Relaxed structures: I-4 InPS4(100) on Pm-3m BaSnO3(100)

2 cells of InPS4(100) on 6 of BaSnO3(100), with [010] along [011]; the film is strained by +3.4% and −3.4% in the plane and +0.5% along its normal. The learned potential PET-MAD placed the film on the substrate, for up to three pairs of terminations. DFT then relaxed up to 6 Å on each side of the interface, with the rest of the substrate held and the rest of the film rigid, and the same atoms of each slab alone.

The interface (30 Ba, 14 In, 90 O, 14 P, 56 S and 30 Sn atoms), relaxed in r2SCAN+rVV10:
234
Lattice="4.1233 4.1233 0 -12.3698 12.3698 0 0 0 56" pbc="T T F"
O -0.001 2.059 7.582
Sn 2.06 2.06 7.601
O -2.059 4.122 7.582
O 2.064 4.122 7.582
O -4.124 6.182 7.582
Sn -2.063 6.184 7.601
O -0.001 6.182 7.582
Sn 2.06 6.184 7.601
O -6.182 8.245 7.582
O -2.059 8.245 7.582
O -8.248 10.306 7.582
Sn -6.187 10.307 7.601
O -4.124 10.306 7.582
Sn -2.063 10.307 7.601
O -10.306 12.368 7.582
O -6.182 12.368 7.582
O -8.248 14.429 7.582
Sn -6.187 14.43 7.601
O 2.062 2.061 9.627
Ba -0.002 4.12 9.573
Ba 4.122 4.12 9.573
O -2.062 6.184 9.627
O 2.062 6.184 9.627
Ba -4.125 8.243 9.573
Ba -0.002 8.243 9.573
O -6.185 10.307 9.627
O -2.062 10.307 9.627
Ba -8.248 12.366 9.573
Ba -4.125 12.366 9.573
O -6.185 14.43 9.627
O 0.001 2.061 11.683
Sn 2.062 2.06 11.689
O -2.059 4.122 11.684
O 2.064 4.122 11.684
O -4.122 6.184 11.683
Sn -2.061 6.183 11.689
O 0.001 6.184 11.683
Sn 2.062 6.183 11.689
O -6.183 8.245 11.684
O -2.059 8.245 11.684
O -8.246 10.308 11.683
Sn -6.184 10.306 11.689
O -4.123 10.308 11.683
Sn -2.061 10.306 11.689
O -10.306 12.368 11.684
O -6.183 12.368 11.684
O -8.246 14.431 11.683
Sn -6.184 14.43 11.689
Ba 0 0 13.743
O -2.062 2.062 13.743
O 2.062 2.062 13.743
Ba -4.123 4.123 13.743
Ba 0 4.123 13.743
O -6.185 6.185 13.743
O -2.062 6.185 13.743
Ba -8.246 8.246 13.743
Ba -4.123 8.246 13.743
O -10.308 10.308 13.743
O -6.185 10.308 13.743
Ba -8.246 12.37 13.743
Sn -2.062 2.062 15.805
O 0 2.062 15.805
Sn 2.062 2.062 15.805
O -2.062 4.123 15.805
O 2.062 4.123 15.805
Sn -6.185 6.185 15.805
O -4.123 6.185 15.805
Sn -2.062 6.185 15.805
O 0 6.185 15.805
O -6.185 8.246 15.805
O -2.062 8.246 15.805
Sn -10.308 10.308 15.805
O -8.246 10.308 15.805
Sn -6.185 10.308 15.805
O -4.123 10.308 15.805
O -10.308 12.37 15.805
O -6.185 12.37 15.805
O -8.246 14.431 15.805
Ba 0 0 17.867
O -2.062 2.062 17.867
O 2.062 2.062 17.867
Ba -4.123 4.123 17.867
Ba 0 4.123 17.867
O -6.185 6.185 17.867
O -2.062 6.185 17.867
Ba -8.246 8.246 17.867
Ba -4.123 8.246 17.867
O -10.308 10.308 17.867
O -6.185 10.308 17.867
Ba -8.246 12.37 17.867
Sn -2.062 2.062 19.928
O 0 2.062 19.928
Sn 2.062 2.062 19.928
O -2.062 4.123 19.928
O 2.062 4.123 19.928
Sn -6.185 6.185 19.928
O -4.123 6.185 19.928
Sn -2.062 6.185 19.928
O 0 6.185 19.928
O -6.185 8.246 19.928
O -2.062 8.246 19.928
Sn -10.308 10.308 19.928
O -8.246 10.308 19.928
Sn -6.185 10.308 19.928
O -4.123 10.308 19.928
O -10.308 12.37 19.928
O -6.185 12.37 19.928
O -8.246 14.431 19.928
Ba 0.001 0 21.968
O -2.063 2.07 21.987
Ba -4.122 4.123 21.969
Ba -0.002 4.127 21.971
O -2.062 6.184 21.989
Ba -4.125 8.244 21.969
O -10.307 10.313 21.99
O -6.184 10.304 21.992
O -2.066 10.308 21.986
Ba -8.247 12.369 21.971
Ba -4.126 12.37 21.977
O -10.308 14.425 21.986
O 0.001 2.073 24.035
O -2.059 4.128 24.043
O 2.06 4.128 24.017
O -4.125 6.183 24.031
O -0.002 6.186 24.04
O -6.201 8.24 24.042
O -2.057 8.245 24.033
O -8.251 10.314 24.041
O -4.125 10.299 24.048
O -6.189 12.369 24.036
O -8.247 14.424 24.031
Sn -2.062 2.064 24.062
Sn 2.062 2.067 24.06
Sn -2.064 6.189 24.072
Sn -6.189 10.308 24.071
Sn -2.065 10.3 24.058
O -10.312 12.373 24.053
Sn -6.187 14.429 24.07
Ba -4.101 4.11 25.977
Ba 0.002 4.123 25.992
Ba 4.102 4.134 25.965
Ba -4.163 8.236 25.976
Ba -8.252 12.363 25.977
Ba -4.125 12.364 26.019
O 2.077 2.103 26.098
O -6.164 6.191 26.098
O -2.064 6.191 26.116
O 2.057 6.183 26.096
O -6.196 10.315 26.105
O -6.183 14.418 26.108
S -2.137 8.91 28.597
S 1.011 1.606 28.872
S -6.098 8.194 28.894
S -7.712 14.9 28.928
P -6.169 6.494 29.82
P -11.958 12.486 30.061
In -2.91 7.688 30.596
In -9.255 13.881 30.594
S 2.55 4.174 30.837
S -3.767 10.241 31.022
S -4.672 6.168 31.261
S -1.091 3.685 31.493
S -7.336 9.875 31.556
S -0.799 6.963 31.79
S -10.8 12.38 31.759
S -7.097 13.119 31.857
P -1.042 5.234 32.85
In -1.544 1.63 32.853
In -7.796 7.829 32.901
P -7.277 11.405 32.926
S -2.742 5.03 33.975
S -8.931 11.134 34.112
S 0.54 5.172 34.166
S -5.686 11.355 34.235
S -2.128 8.81 34.421
S -8.335 14.996 34.418
S 0.168 1.762 34.672
S -6.017 7.947 34.672
P -0.045 0.051 35.765
P -6.23 6.235 35.765
In -2.652 6.778 35.775
In -8.837 12.963 35.775
S 2.361 3.984 36.856
S -3.824 10.169 36.856
S -4.693 6.261 37.116
S -10.878 12.446 37.116
S -1.106 3.656 37.258
S -7.291 9.841 37.258
S -0.863 6.917 37.504
S -7.048 13.101 37.504
In -1.621 1.624 38.608
P -1.076 5.205 38.598
In -7.806 7.809 38.608
P -7.261 11.389 38.598
S -2.793 5.015 39.689
S -8.979 11.2 39.689
S 0.461 5.231 39.949
S -5.724 11.416 39.949
S -2.137 8.81 40.091
S -8.322 14.995 40.091
S 0.168 1.762 40.337
S -6.017 7.947 40.337
P -0.045 0.051 41.431
P -6.23 6.235 41.431
In -2.652 6.778 41.441
In -8.837 12.963 41.441
S 2.361 3.984 42.521
S -3.824 10.169 42.521
S -4.693 6.261 42.782
S -10.878 12.446 42.782
S -1.106 3.656 42.924
S -7.291 9.841 42.924
S -0.835 6.885 43.126
S -7.02 13.07 43.126
P -1.103 5.217 44.279
In 2.471 5.761 44.257
P -7.288 11.402 44.279
In -3.713 11.946 44.257
S -2.804 5.066 45.366
S -8.989 11.251 45.366
S 0.459 5.197 45.614
S -1.876 8.734 45.574
S -5.726 11.382 45.614
S -8.061 14.919 45.574
S -0.006 1.638 46.214
S -6.191 7.823 46.214
In -3.557 7.289 46.573
In -9.742 13.474 46.573
P -2.168 10.046 47.143
P -8.353 16.23 47.143
S 2.377 3.4 48.132
S -3.808 9.585 48.132
S -4.656 5.978 48.374
S -10.841 12.163 48.374

The strained slab of I-4 InPS4(100) alone (14 In, 14 P and 56 S atoms), relaxed in r2SCAN+rVV10:
84
Lattice="4.1233 4.1233 0 -12.3698 12.3698 0 0 0 33.6" pbc="T T F"
S -1.797 8.811 7.013
S -7.982 14.997 7.013
S 0.798 1.765 7.227
S -5.387 7.949 7.227
P -5.884 6.325 8.24
P -12.069 12.511 8.24
In -3.152 7.714 8.785
In -9.337 13.9 8.785
S 2.501 4.165 9.143
S -3.684 10.35 9.144
S -1.133 3.698 9.738
S -7.318 9.883 9.738
S -4.613 6.079 9.85
S -10.797 12.265 9.85
S -0.943 6.968 10.009
S -7.128 13.153 10.01
In -1.587 1.672 11.113
P -1.095 5.256 11.083
In -7.772 7.857 11.113
P -7.28 11.441 11.083
S -2.739 4.979 12.284
S -8.924 11.164 12.284
S 0.497 5.209 12.397
S -5.689 11.394 12.398
S -2.148 8.819 12.644
S -8.333 15.004 12.644
S 0.164 1.771 12.896
S -6.021 7.956 12.896
P -0.049 0.059 13.99
P -6.234 6.244 13.99
In -2.656 6.787 14
In -8.841 12.972 14
S 2.356 3.993 15.081
S -3.829 10.178 15.081
S -4.698 6.27 15.341
S -10.883 12.455 15.341
S -1.11 3.665 15.483
S -7.295 9.85 15.483
S -0.867 6.925 15.729
S -7.052 13.11 15.729
In -1.626 1.633 16.833
P -1.08 5.213 16.823
In -7.811 7.818 16.833
P -7.265 11.398 16.823
S -2.798 5.024 17.914
S -8.983 11.209 17.914
S 0.456 5.24 18.174
S -5.729 11.425 18.174
S -2.141 8.819 18.316
S -8.326 15.004 18.316
S 0.164 1.771 18.562
S -6.021 7.956 18.562
P -0.049 0.059 19.655
P -6.234 6.244 19.655
In -2.656 6.787 19.666
In -8.841 12.972 19.666
S 2.356 3.993 20.746
S -3.829 10.178 20.746
S -4.698 6.27 21.007
S -10.883 12.455 21.007
S -1.11 3.665 21.149
S -7.295 9.85 21.149
S -0.84 6.894 21.351
S -7.025 13.079 21.351
P -1.107 5.226 22.504
In 2.467 5.77 22.482
P -7.292 11.411 22.504
In -3.718 11.955 22.482
S -2.808 5.075 23.591
S -8.993 11.26 23.591
S 0.454 5.206 23.839
S -1.88 8.743 23.799
S -5.731 11.391 23.839
S -8.065 14.928 23.799
S -0.01 1.647 24.439
S -6.195 7.832 24.439
In -3.561 7.298 24.798
In -9.746 13.483 24.798
P -2.172 10.054 25.368
P -8.357 16.239 25.368
S 2.373 3.408 26.357
S -3.812 9.593 26.357
S -4.661 5.987 26.599
S -10.846 12.172 26.599

The interface (30 Ba, 14 In, 90 O, 14 P, 56 S and 30 Sn atoms), relaxed in r2SCAN+rVV10:
234
Lattice="4.1233 4.1233 0 -12.3698 12.3698 0 0 0 53.76" pbc="T T F"
O 2.059 2.06 6.568
O -2.065 6.183 6.568
O 2.059 6.183 6.568
O -6.188 10.307 6.568
O -2.065 10.307 6.568
O -6.188 14.43 6.568
Ba -4.122 4.122 6.692
Ba 0.001 4.122 6.692
Ba -8.245 8.245 6.692
Ba -4.122 8.245 6.692
Ba -12.368 12.369 6.692
Ba -8.245 12.369 6.692
O 0 2.06 8.629
Sn 2.061 2.059 8.607
O -2.061 4.122 8.629
O 2.062 4.122 8.629
O -4.123 6.183 8.629
Sn -2.063 6.183 8.607
O 0 6.183 8.629
Sn 2.061 6.183 8.607
O -6.184 8.245 8.629
O -2.061 8.245 8.629
O -8.246 10.306 8.629
Sn -6.186 10.306 8.607
O -4.123 10.306 8.629
Sn -2.063 10.306 8.607
O -10.308 12.368 8.629
O -6.184 12.368 8.629
O -8.246 14.43 8.629
Sn -6.186 14.429 8.607
O -2.063 2.062 10.678
O 2.061 2.062 10.678
Ba -0.003 4.12 10.707
Ba 4.121 4.12 10.707
O -6.186 6.185 10.678
O -2.063 6.185 10.678
Ba -4.126 8.244 10.707
Ba -0.002 8.244 10.707
O -10.309 10.309 10.678
O -6.186 10.309 10.678
Ba -8.249 12.367 10.707
Ba -4.126 12.367 10.707
Sn -2.062 2.062 12.741
O 0 2.062 12.741
Sn 2.062 2.062 12.741
O -2.062 4.123 12.741
O 2.062 4.123 12.741
Sn -6.185 6.185 12.741
O -4.123 6.185 12.741
Sn -2.062 6.185 12.741
O 0 6.185 12.741
O -6.185 8.246 12.741
O -2.062 8.246 12.741
Sn -10.308 10.308 12.741
O -8.246 10.308 12.741
Sn -6.185 10.308 12.741
O -4.123 10.308 12.741
O -10.308 12.37 12.741
O -6.185 12.37 12.741
O -8.246 14.431 12.741
Ba 0 0 14.803
O -2.062 2.062 14.803
O 2.062 2.062 14.803
Ba -4.123 4.123 14.803
Ba 0 4.123 14.803
O -6.185 6.185 14.803
O -2.062 6.185 14.803
Ba -8.246 8.246 14.803
Ba -4.123 8.246 14.803
O -10.308 10.308 14.803
O -6.185 10.308 14.803
Ba -8.246 12.37 14.803
Sn -2.062 2.062 16.864
O 0 2.062 16.864
Sn 2.062 2.062 16.864
O -2.062 4.123 16.864
O 2.062 4.123 16.864
Sn -6.185 6.185 16.864
O -4.123 6.185 16.864
Sn -2.062 6.185 16.864
O 0 6.185 16.864
O -6.185 8.246 16.864
O -2.062 8.246 16.864
Sn -10.308 10.308 16.864
O -8.246 10.308 16.864
Sn -6.185 10.308 16.864
O -4.123 10.308 16.864
O -10.308 12.37 16.864
O -6.185 12.37 16.864
O -8.246 14.431 16.864
Ba 0 0 18.926
O -2.062 2.062 18.926
O 2.062 2.062 18.926
Ba -4.123 4.123 18.926
Ba 0 4.123 18.926
O -6.185 6.185 18.926
O -2.062 6.185 18.926
Ba -8.246 8.246 18.926
Ba -4.123 8.246 18.926
O -10.308 10.308 18.926
O -6.185 10.308 18.926
Ba -8.246 12.37 18.926
Sn -2.057 2.063 20.989
O 0.003 2.06 20.976
Sn 2.062 2.06 20.98
O -2.06 4.123 20.982
O 2.064 4.124 20.999
Sn -6.18 6.185 20.974
O -4.122 6.186 20.956
Sn -2.063 6.187 20.976
O 0.004 6.183 21.004
O -6.186 8.247 20.975
O -2.06 8.248 20.978
Sn -10.309 10.31 20.981
O -8.248 10.312 20.978
Sn -6.186 10.306 20.984
O -4.123 10.309 20.998
O -10.308 12.37 20.975
O -6.184 12.369 20.997
O -8.247 14.432 20.993
O -6.14 6.191 23.025
O -2.101 6.197 23.026
O -10.305 10.327 23.04
O -6.212 10.277 23.049
O -10.323 14.411 23.042
Ba -0.001 0.007 23.092
O -2.015 2.084 23.06
Ba -4.117 4.122 23.078
Ba 0.001 4.126 23.09
Ba -8.245 8.246 23.084
Ba -4.123 8.252 23.078
Ba -8.243 12.361 23.084
O 2.079 4.127 25.026
Sn -6.174 6.185 25.039
Sn -2.066 6.191 25.041
O -0.019 6.172 24.992
O -4.102 10.333 24.984
O -6.206 12.369 25.025
Sn -2.069 2.072 25.096
O -2.059 4.138 25.078
O -4.119 6.18 25.101
O -6.159 8.236 25.132
O -2.065 8.251 25.09
O -8.251 10.299 25.105
Sn -6.187 10.31 25.078
O -10.302 12.364 25.097
Sn -10.293 14.422 25.055
O -8.243 14.435 25.093
Sn -6.183 14.427 25.059
O 0.017 2.068 25.18
S 0.736 3.639 27.585
S -5.302 9.847 27.688
S -2.716 2.733 27.787
S -8.954 9.012 27.862
P 0.848 5.234 28.848
P -5.367 11.535 28.901
In -0.513 2.503 29.38
In -6.773 8.766 29.395
S -1.082 5.212 29.716
S -7.308 11.425 29.725
S -0.617 8.856 30.308
S -10.909 10.918 30.329
S 2.107 5.049 30.474
S -4.104 11.255 30.5
S 1.681 1.808 30.619
S -4.554 7.999 30.583
P -4.692 6.287 31.659
In -1.058 6.83 31.686
P -10.863 12.463 31.685
In -7.264 13.032 31.715
S -2.209 10.127 32.866
S -8.393 16.31 32.873
S -3.1 6.239 32.969
S -9.281 12.404 33.006
S 0.438 3.661 33.227
S -5.749 9.846 33.226
S 0.688 6.922 33.479
S -5.497 13.107 33.479
In -0.07 1.63 34.583
P 0.475 5.21 34.573
In -6.255 7.815 34.583
P -5.71 11.395 34.573
S -1.243 5.02 35.663
S -7.428 11.205 35.663
S 2.011 5.236 35.924
S -4.173 11.421 35.924
S -0.586 8.816 36.066
S -6.771 15.001 36.066
S 1.719 1.768 36.312
S -4.466 7.953 36.312
P -4.679 6.241 37.405
In -1.101 6.784 37.416
P -10.864 12.426 37.405
In -7.286 12.969 37.416
S 3.911 3.99 38.496
S -2.273 10.175 38.496
S -3.143 6.267 38.756
S -9.328 12.452 38.756
S 0.445 3.662 38.899
S -5.74 9.847 38.899
S 0.688 6.922 39.145
S -5.497 13.107 39.145
In -0.07 1.63 40.248
P 0.475 5.21 40.238
In -6.255 7.815 40.248
P -5.71 11.395 40.238
S -1.243 5.02 41.329
S -7.428 11.205 41.329
S 2.011 5.236 41.589
S -4.173 11.421 41.589
S -0.586 8.816 41.732
S -6.771 15.001 41.732
S -4.439 7.921 41.934
S -10.624 14.106 41.934
P -4.706 6.254 43.087
In -1.132 6.798 43.064
P -10.891 12.439 43.087
In -7.317 12.982 43.064
S 3.901 4.041 44.174
S -2.284 10.226 44.174
S 0.706 3.586 44.382
S -3.145 6.233 44.421
S -5.479 9.771 44.382
S -9.329 12.418 44.421
S 0.514 6.798 45.022
S -5.671 12.983 45.022
In -0.975 2.141 45.38
In -7.16 8.326 45.38
P 0.414 4.897 45.951
P -5.771 11.082 45.951
S -1.226 4.436 46.94
S -7.411 10.621 46.94
S 2.049 4.953 47.182
S -4.136 11.138 47.182
